Relaxed surfaces of CoAuO2 (P63/mmc)

Miller indices refer to the conventional cell with roughly a = 2.9 Å, c = 12.2 Å. A slab's termination, or an adsorbate's site, needn't be the most stable one. Unless it was free, the lattice is the bulk crystal's, which may come from another functional.

A (10-10) slab (10 Au, 10 Co and 20 O atoms), relaxed in r2SCAN:
40
Lattice="2.8828 0 0 0 12.1688 0 0 0 25.8709" pbc="T T F"
Au 0 9.127 7.127
O 0 7.082 7.209
O 0 11.171 7.209
Co 1.441 6.202 7.99
Co 1.441 12.051 7.99
O 0 0.957 8.726
Au 0 3.042 8.694
O 0 5.127 8.726
O 1.441 6.998 9.647
Au 1.441 9.127 9.614
O 1.441 11.256 9.647
Co 0 0.037 10.442
Co 0 6.047 10.442
O 1.441 0.97 11.28
Au 1.441 3.042 11.266
O 1.441 5.115 11.28
O 0 7.017 12.093
Au 0 9.127 12.094
O 0 11.236 12.093
Co 1.441 0 12.935
Co 1.441 6.084 12.935
O 0 0.933 13.778
Au 0 3.042 13.777
O 0 5.151 13.778
O 1.441 7.054 14.591
Au 1.441 9.127 14.605
O 1.441 11.199 14.591
Co 0 6.122 15.429
Co 0 12.132 15.429
O 1.441 0.913 16.224
O 1.441 5.171 16.224
Au 1.441 3.042 16.257
O 0 7.041 17.145
O 0 11.212 17.145
Au 0 9.127 17.177
Co 1.441 0.117 17.881
Co 1.441 5.967 17.881
O 0 0.997 18.662
Au 0 3.042 18.744
O 0 5.087 18.662

A (21-30) slab (22 Au, 22 Co and 44 O atoms), relaxed in r2SCAN:
88
Lattice="7.6273 0 0 0 12.1688 0 0 0 24.2854" pbc="T T F"
Au 0.595 9.127 7.141
O 0.598 7.075 7.209
O 0.598 11.179 7.209
Co 2.135 0.014 7.585
Co 2.135 6.07 7.585
Au 3.716 3.042 7.75
O 3.688 0.988 7.755
O 3.688 5.096 7.755
O 5.494 7.082 8.101
Au 5.46 9.127 8.066
O 5.494 11.172 8.101
Co 7.078 6.228 8.422
Co 7.078 12.025 8.422
Au 1.038 3.042 8.633
O 1.025 0.947 8.69
O 1.025 5.138 8.69
O 2.743 7.013 9.022
Au 2.763 9.127 8.95
O 2.743 11.24 9.022
Co 4.369 0.011 9.266
Co 4.369 6.074 9.266
Au 5.989 3.042 9.537
O 5.99 0.947 9.593
O 5.99 5.137 9.593
O 0.018 7.022 9.987
Au 0.018 9.127 9.956
O 0.018 11.231 9.987
Co 1.639 0.018 10.284
Co 1.639 6.067 10.284
O 3.273 0.959 10.575
Au 3.27 3.042 10.58
O 3.273 5.126 10.575
O 4.906 7.022 10.874
Au 4.911 9.127 10.881
O 4.906 11.231 10.874
Co 6.531 0.01 11.196
Co 6.531 6.075 11.196
O 0.543 0.952 11.526
Au 0.539 3.042 11.505
O 0.543 5.132 11.526
O 2.186 7.028 11.83
Au 2.189 9.127 11.831
O 2.186 11.225 11.83
Co 3.814 0 12.143
Co 3.814 6.084 12.143
O 5.442 0.944 12.456
Au 5.438 3.042 12.455
O 5.442 5.141 12.456
O 7.084 7.037 12.76
Au 7.088 9.127 12.781
O 7.084 11.217 12.76
Co 1.097 6.094 13.09
Co 1.097 12.159 13.09
O 2.721 0.937 13.411
Au 2.717 3.042 13.405
O 2.721 5.147 13.411
O 4.355 7.043 13.711
Au 4.357 9.127 13.705
O 4.355 11.21 13.711
Co 5.988 6.102 14.002
Co 5.988 12.151 14.002
O 7.609 0.937 14.298
Au 7.609 3.042 14.329
O 7.609 5.147 14.298
O 1.638 7.032 14.693
Au 1.639 9.127 14.749
O 1.638 11.222 14.693
Co 3.258 6.095 15.019
Co 3.258 12.158 15.019
O 4.885 0.929 15.264
Au 4.865 3.042 15.335
O 4.885 5.155 15.264
O 6.602 7.031 15.595
O 6.602 11.222 15.595
Au 6.589 9.127 15.652
Co 0.549 0.144 15.863
Co 0.549 5.941 15.863
O 2.134 0.997 16.184
Au 2.167 3.042 16.219
O 2.134 5.087 16.184
O 3.939 7.073 16.53
Au 3.911 9.127 16.536
O 3.939 11.18 16.53
Co 5.492 6.098 16.7
Co 5.492 12.155 16.7
O 7.029 0.99 17.077
Au 7.032 3.042 17.144
O 7.029 5.094 17.077

A (20-21) slab (18 Au, 18 Co and 36 O atoms), relaxed in r2SCAN with the first 29 atoms held:
72
Lattice="2.8828 0 0 1.4414 24.4654 0 0 0 26.431" pbc="T T F"
Co 2.883 17.648 11.139
O 1.441 12.452 11.442
O 2.883 6.315 11.649
Au 1.441 14.537 11.656
Co 2.883 23.701 11.76
Au 2.883 8.4 11.863
O 1.441 16.622 11.87
O 2.883 10.484 12.077
Co 1.441 5.288 12.381
O 2.883 0.092 12.684
Au 2.883 2.177 12.898
O 2.883 18.42 12.891
Co 1.441 11.341 13.002
O 2.883 4.262 13.112
Au 2.883 20.505 13.105
O 2.883 22.59 13.319
Co 1.441 17.394 13.623
O 2.883 12.198 13.926
O 1.441 6.06 14.133
Au 2.883 14.282 14.14
Co 1.441 23.446 14.243
Au 1.441 8.145 14.347
O 2.883 16.367 14.354
O 1.441 10.23 14.561
Co 2.883 5.034 14.864
O 2.883 24.303 15.168
Au 1.441 1.922 15.382
O 1.441 18.165 15.375
Co 2.883 11.086 15.485
O 2.883 11.145 7.217
O 2.883 18.987 8.013
Co 1.441 11.791 8.064
Au 2.883 21.025 8.142
O 2.883 23.047 8.429
Co 1.441 18.037 8.71
O 2.883 12.759 8.985
Au 2.883 14.826 9.129
O 1.441 6.612 9.25
Au 1.441 8.656 9.322
O 2.883 16.902 9.336
Co 1.441 23.833 9.307
O 1.441 10.739 9.592
Co 2.883 5.66 9.941
O 1.441 0.351 10.155
Au 1.441 2.439 10.348
O 1.441 18.666 10.439
Co 2.883 11.607 10.518
O 1.441 4.525 10.582
Au 1.441 20.762 10.631
O 1.441 22.853 10.864
O 1.441 4.012 15.554
Au 1.441 20.243 15.658
O 1.441 22.346 15.77
Co 2.883 17.147 16.114
O 1.441 11.932 16.381
Au 1.441 14.019 16.609
O 2.883 5.769 16.674
Co 2.883 23.205 16.725
O 1.441 16.102 16.778
Au 2.883 7.864 16.898
O 2.883 9.963 17.083
Co 1.441 4.609 17.292
O 1.441 24.016 17.618
Au 2.883 1.576 17.841
Co 1.441 10.948 17.939
O 2.883 17.828 17.874
O 2.883 3.64 17.969
Au 2.883 20.918 18.073
Co 1.441 16.741 18.489
O 2.883 11.732 18.819
Au 2.883 13.765 19.095
O 2.883 15.787 19.224

A (11-20) slab (16 Au, 16 Co and 32 O atoms), relaxed in r2SCAN:
64
Lattice="4.9932 0 0 0 12.1688 0 0 0 24.31" pbc="T T F"
Au 1.595 3.042 7.14
Au 3.399 9.127 7.14
O 1.567 0.984 7.152
O 1.567 5.101 7.152
O 3.426 7.068 7.152
O 3.426 11.185 7.152
Co 0 0 7.267
Co 0 6.084 7.267
Co 2.497 0 8.512
Au 4.128 3.042 8.487
Co 2.497 6.084 8.512
Au 0.865 9.127 8.487
O 4.128 0.942 8.566
O 4.128 5.142 8.566
O 0.865 7.026 8.566
O 0.865 11.227 8.566
Co 0 0 10.015
O 1.661 0.95 9.997
Au 1.652 3.042 10.003
O 1.661 5.134 9.997
Co 0 6.084 10.015
O 3.332 7.034 9.997
Au 3.341 9.127 10.003
O 3.332 11.219 9.997
Co 2.497 0 11.426
O 4.159 0.945 11.434
Au 4.156 3.042 11.421
O 4.159 5.139 11.434
Co 2.497 6.084 11.426
O 0.834 7.03 11.434
Au 0.838 9.127 11.421
O 0.834 11.223 11.434
Co 0 0 12.884
O 1.662 0.945 12.876
Au 1.659 3.042 12.889
O 1.662 5.139 12.876
Co 0 6.084 12.884
O 3.331 7.03 12.876
Au 3.334 9.127 12.889
O 3.331 11.223 12.876
Co 2.497 0 14.295
O 4.158 0.95 14.313
Au 4.149 3.042 14.307
O 4.158 5.134 14.313
Co 2.497 6.084 14.295
O 0.835 7.034 14.313
Au 0.844 9.127 14.307
O 0.835 11.219 14.313
O 1.632 0.942 15.744
O 1.632 5.142 15.744
O 3.362 7.026 15.744
O 3.362 11.227 15.744
Co 0 0 15.798
Au 1.631 3.042 15.823
Co 0 6.084 15.798
Au 3.362 9.127 15.823
Co 2.497 0 17.043
Co 2.497 6.084 17.043
O 4.064 0.984 17.158
Au 4.091 3.042 17.17
O 4.064 5.101 17.158
O 0.93 7.068 17.158
Au 0.902 9.127 17.17
O 0.93 11.185 17.158

A (10-10) slab (16 Au, 16 Co and 32 O atoms), relaxed in r2SCAN with the first 22 atoms held:
64
Lattice="2.8828 0 0 0 12.1688 0 0 0 33.3607" pbc="T T F"
O 0 0.946 13.768
Au 0 3.042 13.768
O 0 5.138 13.768
O 1.441 7.031 14.6
Au 1.441 9.127 14.6
O 1.441 11.222 14.6
Co 0 0 15.432
Co 0 6.084 15.432
O 1.441 0.946 16.264
Au 1.441 3.042 16.264
O 1.441 5.138 16.264
O 0 7.031 17.096
Au 0 9.127 17.096
O 0 11.222 17.096
Co 1.441 0 17.929
Co 1.441 6.084 17.929
O 0 0.946 18.761
Au 0 3.042 18.761
O 0 5.138 18.761
O 1.441 7.031 19.593
Au 1.441 9.127 19.593
O 1.441 11.222 19.593
Au 0 9.127 7.129
O 0 7.083 7.208
O 0 11.17 7.208
Co 1.441 6.204 7.989
Co 1.441 12.05 7.989
O 0 0.955 8.725
Au 0 3.042 8.689
O 0 5.129 8.725
O 1.441 7.001 9.648
Au 1.441 9.127 9.618
O 1.441 11.253 9.648
Co 0 0.035 10.442
Co 0 6.049 10.442
O 1.441 0.969 11.275
Au 1.441 3.042 11.256
O 1.441 5.115 11.275
O 0 7.016 12.098
Au 0 9.127 12.101
O 0 11.237 12.098
Co 1.441 0.008 12.936
Co 1.441 6.077 12.936
Co 0 6.092 20.425
Co 0 12.161 20.425
O 1.441 0.932 21.263
Au 1.441 3.042 21.26
O 1.441 5.153 21.263
O 0 7.054 22.086
Au 0 9.127 22.104
O 0 11.2 22.086
Co 1.441 6.119 22.919
Co 1.441 12.134 22.919
O 0 0.916 23.713
Au 0 3.042 23.742
O 0 5.168 23.713
O 1.441 7.039 24.636
O 1.441 11.214 24.636
Au 1.441 9.127 24.672
Co 0 0.119 25.371
Co 0 5.965 25.371
O 1.441 0.999 26.153
Au 1.441 3.042 26.232
O 1.441 5.086 26.153
